Relaxed crystal structures

WBS3 (R3m), relaxed in HSE06+D3:
{"group": "R3m", "cell": {"a": 3.087, "c": 55.7}, "sites": [["W", "3a", 0, 0, 0.6948], ["W", "3a", 0, 0, 0.4687], ["B", "3a", 0, 0, 0.8997], ["B", "3a", 0, 0, 0.9301], ["S", "3a", 0, 0, -0.0001], ["S", "3a", 0, 0, 0.0564], ["S", "3a", 0, 0, 0.7739], ["S", "3a", 0, 0, 0.8303], ["S", "3a", 0, 0, 0.5519], ["S", "3a", 0, 0, 0.2779]]}

WBSe3 (R3m), relaxed in HSE06+D3:
{"group": "R3m", "cell": {"a": 3.233, "c": 58.16}, "sites": [["W", "3a", 0, 0, 0.6951], ["W", "3a", 0, 0, 0.4695], ["B", "3a", 0, 0, 0.9009], ["B", "3a", 0, 0, 0.9297], ["Se", "3a", 0, 0, -0.0002], ["Se", "3a", 0, 0, 0.0571], ["Se", "3a", 0, 0, 0.7742], ["Se", "3a", 0, 0, 0.8316], ["Se", "3a", 0, 0, 0.5521], ["Se", "3a", 0, 0, 0.2786]]}

WBSe2S (R3m), relaxed in HSE06+D3:
{"group": "R3m", "cell": {"a": 3.16, "c": 57.883}, "sites": [["W", "3a", 0, 0, 0.6962], ["W", "3a", 0, 0, 0.4725], ["B", "3a", 0, 0, 0.9027], ["B", "3a", 0, 0, 0.9318], ["Se", "3a", 0, 0, 0.0002], ["Se", "3a", 0, 0, 0.0589], ["Se", "3a", 0, 0, 0.7765], ["Se", "3a", 0, 0, 0.8351], ["S", "3a", 0, 0, 0.5556], ["S", "3a", 0, 0, 0.2788]]}

WBSeS2 (R3m), relaxed in HSE06+D3:
{"group": "R3m", "cell": {"a": 3.159, "c": 56.071}, "sites": [["W", "3a", 0, 0, 0.6943], ["W", "3a", 0, 0, 0.4664], ["B", "3a", 0, 0, 0.8987], ["B", "3a", 0, 0, 0.9286], ["S", "3a", 0, 0, 0], ["S", "3a", 0, 0, 0.0552], ["S", "3a", 0, 0, 0.7722], ["S", "3a", 0, 0, 0.8274], ["Se", "3a", 0, 0, 0.549], ["Se", "3a", 0, 0, 0.2783]]}

BAs (R3m), relaxed in HSE06+D3:
{"group": "R3m", "cell": {"a": 3.334, "c": 41.034}, "sites": [["B", "3a", 0, 0, 0], ["B", "3a", 0, 0, 0.1334], ["B", "3a", 0, 0, 0.3997], ["B", "3a", 0, 0, 0.5996], ["B", "3a", 0, 0, 0.8665], ["As", "3a", 0, 0, 0.0497], ["As", "3a", 0, 0, 0.1832], ["As", "3a", 0, 0, 0.45], ["As", "3a", 0, 0, 0.6499], ["As", "3a", 0, 0, 0.9163]]}

BP (R3m), relaxed in HSE06+D3:
{"group": "R3m", "cell": {"a": 3.164, "c": 38.968}, "sites": [["B", "3a", 0, 0, 0], ["B", "3a", 0, 0, 0.1334], ["B", "3a", 0, 0, 0.3997], ["B", "3a", 0, 0, 0.5996], ["B", "3a", 0, 0, 0.8665], ["P", "3a", 0, 0, 0.0497], ["P", "3a", 0, 0, 0.1832], ["P", "3a", 0, 0, 0.45], ["P", "3a", 0, 0, 0.6499], ["P", "3a", 0, 0, 0.9163]]}

B5As4P (R3m), relaxed in HSE06+D3:
{"group": "R3m", "cell": {"a": 3.301, "c": 40.615}, "sites": [["B", "3a", 0, 0, 0], ["B", "3a", 0, 0, 0.1308], ["B", "3a", 0, 0, 0.3959], ["B", "3a", 0, 0, 0.5987], ["B", "3a", 0, 0, 0.8647], ["P", "3a", 0, 0, 0.0475], ["As", "3a", 0, 0, 0.1811], ["As", "3a", 0, 0, 0.447], ["As", "3a", 0, 0, 0.6493], ["As", "3a", 0, 0, 0.915]]}

BAs (P63mc), relaxed in HSE06+D3:
{"group": "P6_3mc", "cell": {"a": 3.336, "c": 16.4}, "sites": [["B", "2a", 0, 0, 0], ["B", "2b", "1/3", "2/3", 0.1677], ["B", "2b", "1/3", "2/3", 0.8337], ["As", "2a", 0, 0, 0.1258], ["As", "2b", "1/3", "2/3", 0.2922], ["As", "2b", "1/3", "2/3", 0.9584]]}
